Relaxed structures from a DFT study of these cases:
- tetrakis(dimethylamido)hafnium adsorbed on a full inhibitor layer of butylphosphonic acid (bound by BuPO3H2 → PC4H10O3* + H*; 3.8 per nm²) on bare C54-TiSi2(001)
- the reaction [C4H10O3P]H* + Hf(NMe2)4 → [C4H10O3P]Hf(NMe2)3* + HNMe2 (Hf(NMe2)4 = tetrakis(dimethylamido)hafnium) at a full inhibitor layer of butylphosphonic acid (bound by BuPO3H2 → PC4H10O3* + H*; 3.8 per nm²) on bare C54-TiSi2(001)
- the reaction Hf(NMe2)4 → C8H23HfN4* + H* (by C-H scission; Hf(NMe2)4 = tetrakis(dimethylamido)hafnium) at a full inhibitor layer of butylphosphonic acid (bound by BuPO3H2 → PC4H10O3* + H*; 3.8 per nm²) on bare C54-TiSi2(001)
- the reaction Hf(NMe2)4 → Hf(NMe2)3* + NMe2* (Hf(NMe2)4 = tetrakis(dimethylamido)hafnium) at a full inhibitor layer of butylphosphonic acid (bound by BuPO3H2 → PC4H10O3* + H*; 3.8 per nm²) on bare C54-TiSi2(001)
- tetrakis(dimethylamido)hafnium adsorbed on a full inhibitor layer of butylphosphonic acid (bound by BuPO3H2 → PC4H10O3* + H*; 3.8 per nm²), less one molecule per cell, on bare C54-TiSi2(001)
- the reaction [C4H9O3P]H* + Hf(NMe2)4 → [C4H9O3P]Hf(NMe2)3* + HNMe2 (Hf(NMe2)4 = tetrakis(dimethylamido)hafnium) at a full inhibitor layer of butylphosphonic acid (bound by BuPO3H2 → PC4H10O3* + H*; 3.8 per nm²), less one molecule per cell, on bare C54-TiSi2(001)
- the reaction Hf(NMe2)4 → C8H23HfN4* + H* (by C-H scission; Hf(NMe2)4 = tetrakis(dimethylamido)hafnium) at a full inhibitor layer of butylphosphonic acid (bound by BuPO3H2 → PC4H10O3* + H*; 3.8 per nm²), less one molecule per cell, on bare C54-TiSi2(001)

They can include metastable forms and reference structures, such as a clean host or a free molecule. Learned potentials proposed many of the starting structures, and made any amorphous part.

A slab (C24H66O18P6Si64Ti32), relaxed in r2SCAN+rVV10 with the first 48 atoms held:
210
Lattice="12.5473 0 0 -1.763 12.492 0 0 0 30" pbc="T T F"
Si 4.962 0.254 6
Ti 2.242 0.781 6
Si 12.07 1.307 6
Si 9.447 1.816 6
Ti 6.727 2.342 6
Si 4.008 2.869 6
Si 1.384 3.377 6
Ti 11.212 3.904 6
Si 8.493 4.43 6
Si 5.869 4.939 6
Ti 3.15 5.465 6
Si 0.43 5.992 6
Si 10.354 6.5 6
Ti 7.634 7.027 6
Si 4.915 7.553 6
Si 2.292 8.062 6
Ti -0.428 8.588 6
Si 9.4 9.115 6
Si 6.776 9.623 6
Ti 4.057 10.15 6
Si 1.338 10.676 6
Si -1.286 11.184 6
Ti 8.542 11.711 6
Si 5.822 12.238 6
Ti 0 0 8.127
Si 9.828 0.527 8.127
Si 7.204 1.035 8.127
Ti 4.485 1.562 8.127
Si 1.765 2.088 8.127
Si 11.689 2.596 8.127
Ti 8.97 3.123 8.127
Si 6.25 3.65 8.127
Si 3.627 4.158 8.127
Ti 0.907 4.684 8.127
Si 10.735 5.211 8.127
Si 8.112 5.719 8.127
Ti 5.392 6.246 8.127
Si 2.673 6.773 8.127
Si 0.049 7.281 8.127
Ti 9.877 7.808 8.127
Si 7.158 8.334 8.127
Si 4.534 8.842 8.127
Ti 1.815 9.369 8.127
Si -0.905 9.896 8.127
Si 9.019 10.404 8.127
Ti 6.299 10.931 8.127
Si 3.58 11.457 8.127
Si 0.956 11.965 8.127
Si 8.163 2.035 10.218
Si 5.255 2.703 10.248
Ti 2.69 3.118 10.229
Si 9.869 4.25 10.226
Ti 3.623 7.772 10.213
Si 9.931 11.368 10.22
Si 0.916 1.036 10.278
Ti 10.747 1.553 10.345
Si 0.002 3.61 10.258
Si 4.444 5.24 10.282
Si 1.844 5.669 10.314
Ti -0.862 6.239 10.251
Si 8.91 6.819 10.253
Si 6.306 7.309 10.262
Si 0.924 8.228 10.252
Si 10.816 8.831 10.255
Ti 8.06 9.409 10.311
Si 5.331 9.905 10.27
Si 2.75 10.362 10.316
Ti 0.066 10.89 10.308
Si 7.235 11.952 10.316
Si 3.568 0.544 10.366
Ti 7.169 4.665 10.408
Ti 4.49 12.48 10.392
Si 6.704 2.232 12.046
H 3.974 12.027 12.195
Si 10.227 3.16 12.268
Si -0.367 4.811 12.279
Si 4.046 6.487 12.34
Si 8.66 8.057 12.302
Si 2.985 8.934 12.322
Si 0.541 9.36 12.319
Si 9.605 12.482 12.252
Si 2.888 1.835 12.375
Si 2.119 4.287 12.412
Ti 9.563 5.634 12.422
Si 6.645 6.202 12.358
Si 11.244 7.555 12.367
Si 5.593 11.326 12.385
Si -0.465 12.358 12.381
Ti 4.756 3.966 12.534
Ti 5.77 8.653 12.5
Ti 10.49 10.089 12.534
Ti 2.05 11.553 12.515
Ti 0.283 2.283 12.579
Ti 1.38 6.89 12.595
Si 7.881 10.7 12.628
Ti 8.887 0.91 12.662
Si 8.028 3.89 13.207
H 4.14 9.58 13.186
H 4.037 2.103 13.356
H 7.487 0.016 13.499
H 10.732 6.617 13.639
H 8.85 5.218 14.008
O 12.059 2.089 14.398
O 7.932 10.47 14.37
O 2.364 11.45 14.436
O 9.676 1.146 14.487
O 4.995 4.09 14.531
O 6.117 8.734 14.51
O 10.705 9.941 14.462
O 1.41 6.731 14.556
O 7.45 3.661 14.792
H 8.729 7.781 14.811
H 10.845 4.617 15.101
H 1.062 10.06 15.074
O 5.782 1.778 15.238
P 7.292 9.352 15.235
P 10.901 1.608 15.294
P 6.018 3.243 15.33
H 3.614 4.735 15.29
H 6.274 0.37 15.42
O 3.661 7.344 15.617
O 8.376 8.255 15.591
O 0.39 9.6 15.613
O 4.599 11.862 15.578
P 2.369 6.508 15.717
H 3.571 8.379 15.711
P -1.001 10.363 15.667
P 3.187 11.198 15.731
O 2.831 5.019 15.834
O -0.784 11.846 15.781
H 12.329 0.034 15.995
O 3.357 9.747 16.049
H -0.365 4.15 16.124
C 11.096 4.289 16.113
O 11.384 0.464 16.214
H 9.318 3.069 16.264
H 8.679 5.611 16.331
C 10.396 2.956 16.386
H 11.116 6.333 16.716
H 5.95 10.531 16.731
C 6.94 10.081 16.825
H 4.251 0.618 16.924
H 7.649 10.911 16.918
C 5.962 3.796 17.036
H 1.269 11.851 16.972
H 6.407 4.793 17.105
C 10.7 5.393 17.095
H 6.147 7.402 17.074
H 1.021 7.829 17.067
H 10.787 8.593 17.055
C 10.803 9.684 17.145
H 9.76 10.011 17.142
C 2.342 12.035 17.074
C 1.489 6.852 17.225
H 4.9 3.901 17.286
C 9.198 5.556 17.291
H 0.684 6.117 17.3
H 10.583 2.616 17.409
H 7.686 2.678 17.717
H 8.973 6.471 17.841
H 4.993 8.457 17.846
H 6.172 1.819 17.852
H 8.777 4.718 17.852
C 6.632 2.803 17.987
C 5.985 8.013 17.97
C 7.013 9.134 18.023
H 11.174 5.212 18.069
H 8.018 8.709 18.104
H 3.186 7.555 18.34
H 0.025 9.906 18.368
C -1.046 10.14 18.424
C 2.856 11.575 18.437
C 2.355 6.858 18.48
H 2.698 10.494 18.528
H -1.117 11.23 18.499
H 3.942 11.726 18.502
H 2.798 5.868 18.636
H 6.851 9.73 18.929
H 5.304 6.324 19.161
C 6.031 7.136 19.212
H 7.021 6.689 19.337
C 6.53 3.213 19.45
H 4.152 0.868 19.548
H 1.101 8.247 19.516
H 1.089 12.186 19.491
H 6.999 4.192 19.592
H 10.998 8.408 19.593
C 2.175 12.286 19.6
H 5.473 3.34 19.713
C 1.562 7.273 19.713
C 10.902 9.497 19.669
H 9.827 9.708 19.697
H 0.735 6.572 19.873
H 5.818 7.718 20.114
H 6.714 1.203 20.233
H 8.24 2.081 20.152
C 7.174 2.185 20.369
H 3.24 8.075 20.82
C 2.61 11.729 20.949
C 2.426 7.36 20.962
H 0.08 9.769 20.957
C -0.99 9.99 20.952
H 2.385 10.662 21.016
H -1.101 11.072 21.055
H 3.687 11.845 21.095
H 2.876 6.393 21.199
H 7.072 2.459 21.421
H 1.846 7.681 21.83
H 11.116 9.522 21.834
H 2.105 12.229 21.777

A slab (C32H90HfN4O18P6Si64Ti32), relaxed in r2SCAN+rVV10 with the first 48 atoms held:
247
Lattice="12.5473 0 0 -1.763 12.492 0 0 0 32.5" pbc="T T F"
Si 4.962 0.254 6
Ti 2.242 0.781 6
Si 12.07 1.307 6
Si 9.447 1.816 6
Ti 6.727 2.342 6
Si 4.008 2.869 6
Si 1.384 3.377 6
Ti 11.212 3.904 6
Si 8.493 4.43 6
Si 5.869 4.939 6
Ti 3.15 5.465 6
Si 0.43 5.992 6
Si 10.354 6.5 6
Ti 7.634 7.027 6
Si 4.915 7.553 6
Si 2.292 8.062 6
Ti -0.428 8.588 6
Si 9.4 9.115 6
Si 6.776 9.623 6
Ti 4.057 10.15 6
Si 1.338 10.676 6
Si -1.286 11.184 6
Ti 8.542 11.711 6
Si 5.822 12.238 6
Ti 0 0 8.127
Si 9.828 0.527 8.127
Si 7.204 1.035 8.127
Ti 4.485 1.562 8.127
Si 1.765 2.088 8.127
Si 11.689 2.596 8.127
Ti 8.97 3.123 8.127
Si 6.25 3.65 8.127
Si 3.627 4.158 8.127
Ti 0.907 4.684 8.127
Si 10.735 5.211 8.127
Si 8.112 5.719 8.127
Ti 5.392 6.246 8.127
Si 2.673 6.773 8.127
Si 0.049 7.281 8.127
Ti 9.877 7.808 8.127
Si 7.158 8.334 8.127
Si 4.534 8.842 8.127
Ti 1.815 9.369 8.127
Si -0.905 9.896 8.127
Si 9.019 10.404 8.127
Ti 6.299 10.931 8.127
Si 3.58 11.457 8.127
Si 0.956 11.965 8.127
Si 8.169 2.028 10.209
Si 5.25 2.703 10.235
Ti 2.684 3.123 10.232
Si 9.866 4.256 10.212
Ti -0.871 6.245 10.247
Ti 3.626 7.766 10.23
Si 9.926 11.367 10.229
Si 3.566 0.551 10.348
Si 0.908 1.042 10.27
Ti 10.747 1.553 10.349
Si -0.001 3.636 10.265
Si 4.446 5.237 10.281
Si 1.844 5.68 10.333
Si 8.91 6.825 10.252
Si 6.301 7.309 10.26
Si 0.923 8.222 10.271
Si 10.821 8.827 10.26
Ti 8.061 9.409 10.309
Si 5.341 9.898 10.27
Si 2.754 10.361 10.302
Ti 0.066 10.888 10.313
Si 7.241 11.944 10.318
Ti 7.175 4.656 10.406
Ti 4.493 12.474 10.385
Si 6.692 2.21 12.023
Si 10.25 3.17 12.244
H 3.985 12.024 12.171
Si -0.353 4.86 12.298
Si 6.719 6.207 12.346
Si 4.095 6.457 12.35
Si 8.676 8.075 12.32
Si 3 8.971 12.323
Si 0.559 9.364 12.344
Si 9.6 12.481 12.265
Si 2.868 1.83 12.367
Si 2.138 4.301 12.421
Ti 9.561 5.629 12.41
Si 11.254 7.543 12.381
Si 5.618 11.306 12.37
Si -0.48 12.372 12.371
Ti 4.764 3.94 12.54
Ti 5.789 8.641 12.494
Ti 10.476 10.084 12.516
Ti 2.063 11.583 12.465
Ti 8.868 0.923 12.636
Ti 0.278 2.308 12.55
Ti 1.429 6.893 12.678
Si 7.893 10.705 12.709
Si 8.066 3.844 13.169
H 4.152 9.561 13.224
H 4.002 2.058 13.372
H 5.731 12.482 13.494
H 10.706 6.585 13.622
H 8.906 5.14 14.002
O 11.997 2.215 14.367
O 5.048 3.954 14.442
O 2.364 11.649 14.389
O 9.643 1.184 14.484
O 6.236 8.595 14.479
O 10.6 9.927 14.545
O 7.812 10.577 14.487
O 1.661 6.813 14.628
O 7.513 3.545 14.739
H 1.043 10.461 14.975
H 9.337 8.834 15.208
P 10.846 1.716 15.26
P 7.264 9.362 15.28
O -0.834 12.111 15.349
P 6.112 3.566 15.475
O 0.392 9.927 15.484
H 2.084 3.754 15.564
H -0.718 6.095 15.557
O 8.523 8.465 15.629
P -1.02 10.63 15.55
O 4.517 12.268 15.635
H 1.795 2.002 15.708
H -0.727 7.823 15.726
P 3.188 11.439 15.696
H 12.315 0.224 15.814
H 6.161 0.776 15.773
H 9.517 3.582 15.865
O 3.493 9.991 15.912
H 6.215 5.864 15.961
P 1.388 6.899 16.129
O 11.414 0.62 16.202
O 5.869 2.265 16.167
C 2.209 2.884 16.204
C -0.411 6.906 16.228
C 10.343 3.056 16.346
H 2.572 8.881 16.299
H 3.278 2.734 16.362
H 11.185 3.758 16.375
H 3.737 0.706 16.614
C 6.193 4.967 16.592
H 5.894 10.695 16.618
O 2.038 8.141 16.777
C 6.529 9.832 16.835
O 1.883 5.697 16.942
H 8.304 4.95 17.012
H 5.834 9.01 17.049
H 1.241 11.65 16.976
C 2.186 12.189 16.975
H 5.242 4.978 17.141
H 9.85 10.809 17.092
C 10.836 10.341 17.174
H 9.047 0.693 17.335
H 7.935 2.035 17.269
H 0.618 3.507 17.267
H 10.655 9.277 17.339
N 1.534 3.13 17.506
H 10.408 7.045 17.476
C 7.361 4.952 17.569
C 11.462 6.757 17.59
H 0.657 1.208 17.66
C 8.785 1.636 17.827
C 9.962 2.601 17.757
H 11.441 5.701 17.876
H 7.982 11.026 17.904
H 7.561 7.055 17.966
C 7.436 10.086 18.037
H -0.441 11.888 17.965
H 8.184 9.291 18.125
C 1.304 1.874 18.231
H 10.831 2.139 18.237
H 4.078 2.506 18.196
H 7.336 4.025 18.15
H -0.104 8.531 18.248
H 9.718 3.493 18.346
H 4.273 6.887 18.348
C -0.935 10.987 18.324
H 5.443 0.357 18.379
H 2.261 1.384 18.397
H 3.906 10.405 18.434
C 2.779 12.226 18.377
C 7.348 6.137 18.526
C -0.422 7.585 18.684
H -0.132 10.326 18.659
H 3.594 8.436 18.809
H 2.226 10.203 18.843
H 5.652 2.888 18.852
Hf 2.324 4.985 18.885
H 6.346 6.25 18.944
H 3.826 0.24 19.032
H 0.514 7.11 18.988
C 3.085 10.869 18.984
C 4.58 2.865 19.093
H 11.777 4.204 19.085
H 0.856 2.086 19.2
C 3.862 7.451 19.194
H 5.901 10.985 19.226
H 10.041 12.157 19.196
H 7.522 0.717 19.344
C 8.384 1.382 19.274
H 9.365 5.837 19.262
C 6.605 10.154 19.313
H 5.995 9.248 19.379
N 4.09 4.16 19.51
C 10.728 11.359 19.506
H 10.295 8.265 19.626
C 8.353 5.96 19.654
H 9.205 0.93 19.84
H 8.119 2.318 19.776
N 2.728 6.763 19.776
H 10.101 10.507 19.776
H 4.446 2.119 19.89
H 4.675 7.572 19.93
C 11.262 7.838 19.907
C -0.45 4.101 20.123
H 8.121 5.069 20.244
N 0.952 4.397 20.274
H 8.362 6.816 20.332
H 11.86 3.069 20.433
H 1.413 0.144 20.475
H 5.924 4.618 20.457
H 11.06 6.918 20.458
C 3.426 10.983 20.463
H -0.798 8.533 20.595
H 1.806 8.488 20.577
C 7.42 10.306 20.588
H 8.005 11.227 20.581
H 4.221 11.716 20.628
C 4.846 4.585 20.674
H 11.463 4.764 20.73
H 8.116 9.472 20.714
C -1.009 11.798 20.717
C 2.168 7.494 20.882
H 3.762 10.031 20.878
H 4.529 5.57 21.014
H 2.557 11.312 21.039
H -0.376 10.981 21.076
H 1.327 6.946 21.311
H 4.719 3.876 21.508
H 6.77 10.332 21.464
H -1.652 12.108 21.543
C 1.378 4.147 21.639
H 2.914 7.659 21.677
H 2.425 4.418 21.78
H 1.263 3.085 21.907
H 0.782 4.73 22.356

A slab (C30H83HfN3O18P6Si64Ti32), relaxed in r2SCAN+rVV10 with the first 48 atoms held:
237
Lattice="12.5473 0 0 -1.763 12.492 0 0 0 32.5" pbc="T T F"
Si 4.962 0.254 6
Ti 2.242 0.781 6
Si 12.07 1.307 6
Si 9.447 1.816 6
Ti 6.727 2.342 6
Si 4.008 2.869 6
Si 1.384 3.377 6
Ti 11.212 3.904 6
Si 8.493 4.43 6
Si 5.869 4.939 6
Ti 3.15 5.465 6
Si 0.43 5.992 6
Si 10.354 6.5 6
Ti 7.634 7.027 6
Si 4.915 7.553 6
Si 2.292 8.062 6
Ti -0.428 8.588 6
Si 9.4 9.115 6
Si 6.776 9.623 6
Ti 4.057 10.15 6
Si 1.338 10.676 6
Si -1.286 11.184 6
Ti 8.542 11.711 6
Si 5.822 12.238 6
Ti 0 0 8.127
Si 9.828 0.527 8.127
Si 7.204 1.035 8.127
Ti 4.485 1.562 8.127
Si 1.765 2.088 8.127
Si 11.689 2.596 8.127
Ti 8.97 3.123 8.127
Si 6.25 3.65 8.127
Si 3.627 4.158 8.127
Ti 0.907 4.684 8.127
Si 10.735 5.211 8.127
Si 8.112 5.719 8.127
Ti 5.392 6.246 8.127
Si 2.673 6.773 8.127
Si 0.049 7.281 8.127
Ti 9.877 7.808 8.127
Si 7.158 8.334 8.127
Si 4.534 8.842 8.127
Ti 1.815 9.369 8.127
Si -0.905 9.896 8.127
Si 9.019 10.404 8.127
Ti 6.299 10.931 8.127
Si 3.58 11.457 8.127
Si 0.956 11.965 8.127
Si 8.17 2.025 10.214
Si 5.253 2.704 10.243
Ti 2.686 3.123 10.238
Si 0.003 3.628 10.247
Si 9.867 4.257 10.21
Ti -0.869 6.249 10.246
Ti 3.63 7.766 10.221
Si 9.919 11.374 10.23
Si 3.572 0.544 10.35
Si 0.91 1.039 10.264
Si 4.448 5.241 10.294
Si 1.849 5.677 10.321
Si 8.907 6.825 10.252
Si 6.307 7.305 10.265
Si 0.926 8.224 10.264
Si 10.816 8.835 10.25
Ti 8.06 9.411 10.309
Si 5.343 9.894 10.271
Si 2.757 10.347 10.314
Ti 0.064 10.892 10.316
Si 7.24 11.947 10.324
Ti 10.747 1.554 10.351
Ti 7.176 4.657 10.399
Ti 4.493 12.472 10.396
Si 6.703 2.219 12.031
Si 10.242 3.169 12.242
H 3.988 12.023 12.18
Si -0.366 4.839 12.265
Si 8.662 8.074 12.322
Si 3.006 8.921 12.343
Si 0.561 9.361 12.335
Si 9.607 12.49 12.27
Si 2.884 1.816 12.369
Si 2.135 4.313 12.418
Ti 9.568 5.631 12.411
Si 6.695 6.186 12.353
Si 4.055 6.476 12.372
Si 11.226 7.565 12.364
Si 5.63 11.306 12.38
Si -0.478 12.384 12.372
Ti 0.295 2.321 12.529
Ti 5.791 8.637 12.498
Ti 10.47 10.089 12.501
Ti 2.067 11.571 12.475
Ti 4.769 3.946 12.559
Ti 1.39 6.89 12.636
Ti 8.883 0.929 12.661
Si 7.9 10.708 12.731
Si 8.063 3.864 13.186
H 4.169 9.575 13.197
H 4.005 2.04 13.383
H 5.738 12.482 13.516
H 10.724 6.587 13.612
H 8.923 5.149 14.01
O 12.028 2.314 14.335
O 2.39 11.568 14.394
O 9.716 1.209 14.502
O 5.05 3.91 14.466
O 6.244 8.582 14.481
O 10.606 9.954 14.527
O 7.804 10.575 14.519
O 1.363 6.743 14.601
O 7.525 3.56 14.759
H 1.031 10.345 14.999
H 9.345 8.827 15.194
O -0.75 12.147 15.179
P 10.914 1.792 15.254
P 7.27 9.341 15.291
P 6.12 3.507 15.489
P -1.02 10.705 15.504
O 8.54 8.453 15.625
O 0.354 9.915 15.565
H 11.435 6.308 15.725
P 3.155 11.333 15.73
O 4.514 12.12 15.705
H 12.431 0.358 15.756
H 6.18 0.631 15.792
H -0.922 8.033 15.82
H 9.587 3.653 15.891
O 3.401 9.876 15.97
O 5.919 2.179 16.142
H 6.159 5.789 16.066
P 1.111 6.856 16.089
O 11.565 0.732 16.189
C -0.649 7.106 16.318
H 2.482 8.718 16.321
C 10.394 3.096 16.37
H 11.255 3.768 16.464
H 3.672 0.615 16.562
C 6.156 4.867 16.66
H 5.89 10.621 16.682
O 2.002 7.924 16.768
H 3.574 2.578 16.864
O 1.396 5.559 16.886
C 6.528 9.752 16.863
H 9.75 10.958 16.925
H 5.836 8.919 17.035
H 1.209 11.57 17.012
C 2.143 12.125 16.975
H 8.02 1.877 17.117
H 8.26 4.978 17.097
C 10.761 10.591 17.119
H 9.222 0.616 17.203
H 1.948 3.149 17.17
H 5.196 4.824 17.19
H 10.658 9.551 17.429
C 7.32 4.845 17.643
C 8.864 1.517 17.712
C 9.97 2.565 17.745
C 2.852 2.761 17.667
H 10.334 7.355 17.744
H -0.778 12.396 17.727
C 11.387 7.048 17.756
H 7.928 10.927 18.017
H 2.574 1.804 18.126
H 7.371 3.865 18.128
H 11.379 6.004 18.088
H 8.222 9.196 18.098
C 7.431 9.955 18.078
H 7.2 6.909 18.234
C -1.129 11.468 18.188
H 5.409 0.363 18.343
H 10.848 2.151 18.252
H 9.634 3.414 18.347
H 4.177 6.783 18.256
H -0.145 8.864 18.32
C 2.739 12.241 18.373
H 3.832 10.396 18.489
N 3.371 3.71 18.645
H -0.241 10.973 18.597
H 5.309 2.889 18.701
C 7.199 5.922 18.713
Hf 1.932 5.082 18.801
C -0.392 7.899 18.768
H 3.614 8.31 18.928
H 2.157 10.248 18.944
H 9.568 12.275 18.888
H 3.789 0.295 19
H 0.585 7.452 18.987
C 3.034 10.903 19.038
H 7.625 0.386 19.09
C 8.391 1.163 19.114
H 6.228 5.82 19.204
C 3.88 7.28 19.186
H 9.287 5.953 19.297
H 5.827 10.629 19.329
C 10.47 11.83 19.322
C 4.516 3.233 19.378
H 6.112 8.908 19.398
C 6.619 9.877 19.365
H 11.197 4.564 19.453
H 7.961 2.034 19.619
H 9.217 0.801 19.735
H 0.579 1.253 19.781
C 8.303 5.845 19.757
N 2.781 6.584 19.828
H 4.758 7.303 19.847
H 10.153 10.924 19.848
H 10.408 8.542 19.873
H 4.262 2.387 20.034
H 4.914 4.035 20.005
C 11.387 8.094 20.065
N 0.612 4.364 20.17
C 0.319 0.322 20.294
C 11.734 4.216 20.334
H 8.285 4.88 20.273
H 11.451 3.166 20.499
H 8.204 6.629 20.511
C 3.411 11.064 20.503
H 11.215 7.141 20.571
C 7.441 10.064 20.631
H 4.24 11.768 20.622
H 8.246 9.326 20.692
H 7.897 11.055 20.666
H -0.526 12.408 20.729
H -0.621 8.747 20.755
H 2.066 8.253 20.9
H 3.714 10.116 20.952
H 12.19 0.57 21.115
C 2.403 7.219 21.07
H 2.569 11.456 21.082
H 2.397 3.99 21.25
H 11.367 4.789 21.2
C 1.314 3.852 21.342
H 1.128 2.781 21.493
H 1.589 6.675 21.549
H 6.818 9.95 21.521
H 3.253 7.267 21.768
H 0.994 4.38 22.252

A slab (C28H79HfN4O15P5Si64Ti32), relaxed in r2SCAN+rVV10 with the first 48 atoms held:
228
Lattice="12.5473 0 0 -1.763 12.492 0 0 0 30" pbc="T T F"
Si 4.962 0.254 6
Ti 2.242 0.781 6
Si 12.07 1.307 6
Si 9.447 1.816 6
Ti 6.727 2.342 6
Si 4.008 2.869 6
Si 1.384 3.377 6
Ti 11.212 3.904 6
Si 8.493 4.43 6
Si 5.869 4.939 6
Ti 3.15 5.465 6
Si 0.43 5.992 6
Si 10.354 6.5 6
Ti 7.634 7.027 6
Si 4.915 7.553 6
Si 2.292 8.062 6
Ti -0.428 8.588 6
Si 9.4 9.115 6
Si 6.776 9.623 6
Ti 4.057 10.15 6
Si 1.338 10.676 6
Si -1.286 11.184 6
Ti 8.542 11.711 6
Si 5.822 12.238 6
Ti 0 0 8.127
Si 9.828 0.527 8.127
Si 7.204 1.035 8.127
Ti 4.485 1.562 8.127
Si 1.765 2.088 8.127
Si 11.689 2.596 8.127
Ti 8.97 3.123 8.127
Si 6.25 3.65 8.127
Si 3.627 4.158 8.127
Ti 0.907 4.684 8.127
Si 10.735 5.211 8.127
Si 8.112 5.719 8.127
Ti 5.392 6.246 8.127
Si 2.673 6.773 8.127
Si 0.049 7.281 8.127
Ti 9.877 7.808 8.127
Si 7.158 8.334 8.127
Si 4.534 8.842 8.127
Ti 1.815 9.369 8.127
Si -0.905 9.896 8.127
Si 9.019 10.404 8.127
Ti 6.299 10.931 8.127
Si 3.58 11.457 8.127
Si 0.956 11.965 8.127
Si 8.17 2 10.227
Si 5.254 2.712 10.246
Ti 2.684 3.129 10.232
Si 9.865 4.24 10.225
Ti 3.606 7.786 10.233
Ti 8.066 9.382 10.215
Si 9.924 11.364 10.211
Si 3.581 0.542 10.348
Si 0.91 1.037 10.267
Ti 10.755 1.559 10.322
Si -0.005 3.62 10.26
Si 4.437 5.251 10.301
Si 1.838 5.676 10.319
Ti -0.882 6.259 10.275
Si 8.907 6.841 10.276
Si 6.298 7.318 10.254
Si 0.9 8.26 10.267
Si 10.814 8.862 10.267
Si 5.325 9.913 10.278
Si 2.756 10.356 10.292
Ti 0.065 10.894 10.303
Ti 7.179 4.662 10.422
Si 7.249 11.928 10.354
Ti 4.504 12.48 10.395
Si 6.698 2.211 12.048
Si 11.322 0.01 12.216
H 3.951 12.141 12.164
Si 10.188 3.12 12.263
Si -0.381 4.806 12.298
Si -0.48 12.337 12.337
Si 2.888 1.831 12.356
Si 2.102 4.294 12.423
Ti 9.562 5.624 12.408
Si 6.661 6.224 12.351
Si 4.063 6.536 12.378
Si 11.192 7.609 12.386
Si 8.563 8.147 12.376
Ti 5.831 8.659 12.431
Si 3.148 9.077 12.384
Si 0.594 9.399 12.353
Si 7.769 10.559 12.429
Si 5.398 11.22 12.523
Ti 2.112 11.588 12.489
Ti 0.282 2.262 12.56
Ti 4.747 3.941 12.565
Ti 1.38 6.933 12.572
Ti 10.389 10.123 12.598
Ti 8.857 0.83 12.734
Si 8.006 3.898 13.194
H 4.016 2.117 13.356
H 10.69 6.627 13.629
H 5.61 12.255 13.701
H 8.832 5.215 13.988
O 2.395 11.898 14.333
O 12.12 1.911 14.356
O 9.696 1.111 14.51
O 5.02 3.997 14.491
O 1.264 6.857 14.53
O 10.612 10.178 14.486
O 7.481 3.591 14.765
H 5.078 8.509 14.839
H 5.866 6.216 14.933
H 6.854 8.8 14.933
H 3.517 5.392 15.048
H 10.083 3.933 15.224
P 10.903 1.693 15.287
P 6.091 3.581 15.536
C 5.927 8.71 15.515
H 7.491 6.323 15.56
H 1.858 0.407 15.691
P 2.029 6.843 15.836
H 9.779 7.82 15.795
O 3.111 5.703 15.878
C 6.438 6.275 15.865
P 2.216 11.848 15.865
H 3.18 1.546 15.954
C 10.563 3.31 15.983
H 5.731 9.683 15.972
P 10.754 9.939 16.002
H 11.564 3.734 16.134
O 2.81 8.147 16.109
H 8.586 9.075 16.098
O 5.855 2.283 16.211
H 2.393 9.089 16.152
C 2.758 0.59 16.29
O -0.417 9.238 16.284
H 0.388 9.843 16.318
O 1.831 10.465 16.345
H 5.59 0.723 16.37
C 9.552 8.684 16.432
O 11.249 0.819 16.489
C 6.031 7.579 16.539
O 3.567 12.256 16.533
H 9.976 12.353 16.515
C 6.185 4.987 16.655
O 10.632 11.212 16.786
H 0.433 5.51 16.87
H 5.06 7.453 17.023
H 8.789 2.919 17.156
H 5.217 5.028 17.166
H 9.092 5.362 17.188
C 0.948 6.426 17.182
H 0.197 7.218 17.245
C 9.793 3.334 17.295
H 6.742 7.851 17.326
H 8.422 0.786 17.386
H 0.765 1.952 17.357
H 6.946 4.794 17.415
H 7.327 11.646 17.384
H 5.584 11.895 17.601
C 2.41 0.638 17.779
C 9.696 4.743 17.864
H 10.692 5.202 17.872
C 9.473 8.28 17.907
C 6.571 12.29 17.86
H 10.301 2.685 18.013
H 2.167 2.762 18.046
H 8.824 7.401 17.972
H 4.136 9.346 18.016
H 0.098 12.22 18.039
C 1.55 1.856 18.113
H 10.458 7.952 18.261
H 3.324 0.648 18.384
H 2.45 5.462 18.398
H 8.025 9.801 18.361
C 1.662 6.213 18.517
H 6.424 2.179 18.732
H 2.155 7.142 18.825
C 8.921 9.368 18.821
H 5.658 9.534 18.907
H 9.643 10.184 18.891
C 4.579 9.384 19.022
H 2.064 10.254 18.975
H 4.728 2.521 19.074
H 0.158 4.868 19.246
H 8.84 12.158 19.192
H 8.139 4.277 19.308
C 9.122 4.754 19.273
N 6.738 12.336 19.301
H 0.257 0.869 19.532
H 10.03 1.303 19.498
C 0.909 1.745 19.489
C 5.714 2.357 19.543
H 4.434 8.392 19.481
C 0.694 5.756 19.602
C 9.829 0.244 19.713
H 0.302 2.622 19.728
H 9.021 5.767 19.666
H -0.067 6.529 19.761
N 3.997 10.438 19.821
H 5.99 3.3 20.045
H 9.772 4.196 19.953
C 2.565 10.275 19.955
H 7.81 8.067 20.156
C 8.571 8.852 20.209
H 1.663 1.64 20.273
Hf 5.08 12.047 20.438
N 5.692 1.248 20.467
H 2.315 9.337 20.477
H 2.132 11.099 20.53
H 9.446 8.432 20.711
H 9.955 0.094 20.788
H 2.137 4.64 20.768
H 8.175 9.655 20.835
C 1.403 5.437 20.909
H 3.724 1.579 21.181
H 1.932 6.314 21.289
C 4.757 1.472 21.548
H 0.701 5.111 21.678
H 4.996 2.389 22.112
H 4.771 0.639 22.259
N 5.669 11.707 22.353
H 8.007 1.237 22.47
H 5.195 9.682 22.571
C 7.989 0.332 23.09
C 5.609 10.506 23.154
H 9.021 0.135 23.416
H 6.607 10.205 23.508
H 7.399 0.564 23.99
H 4.98 10.642 24.048
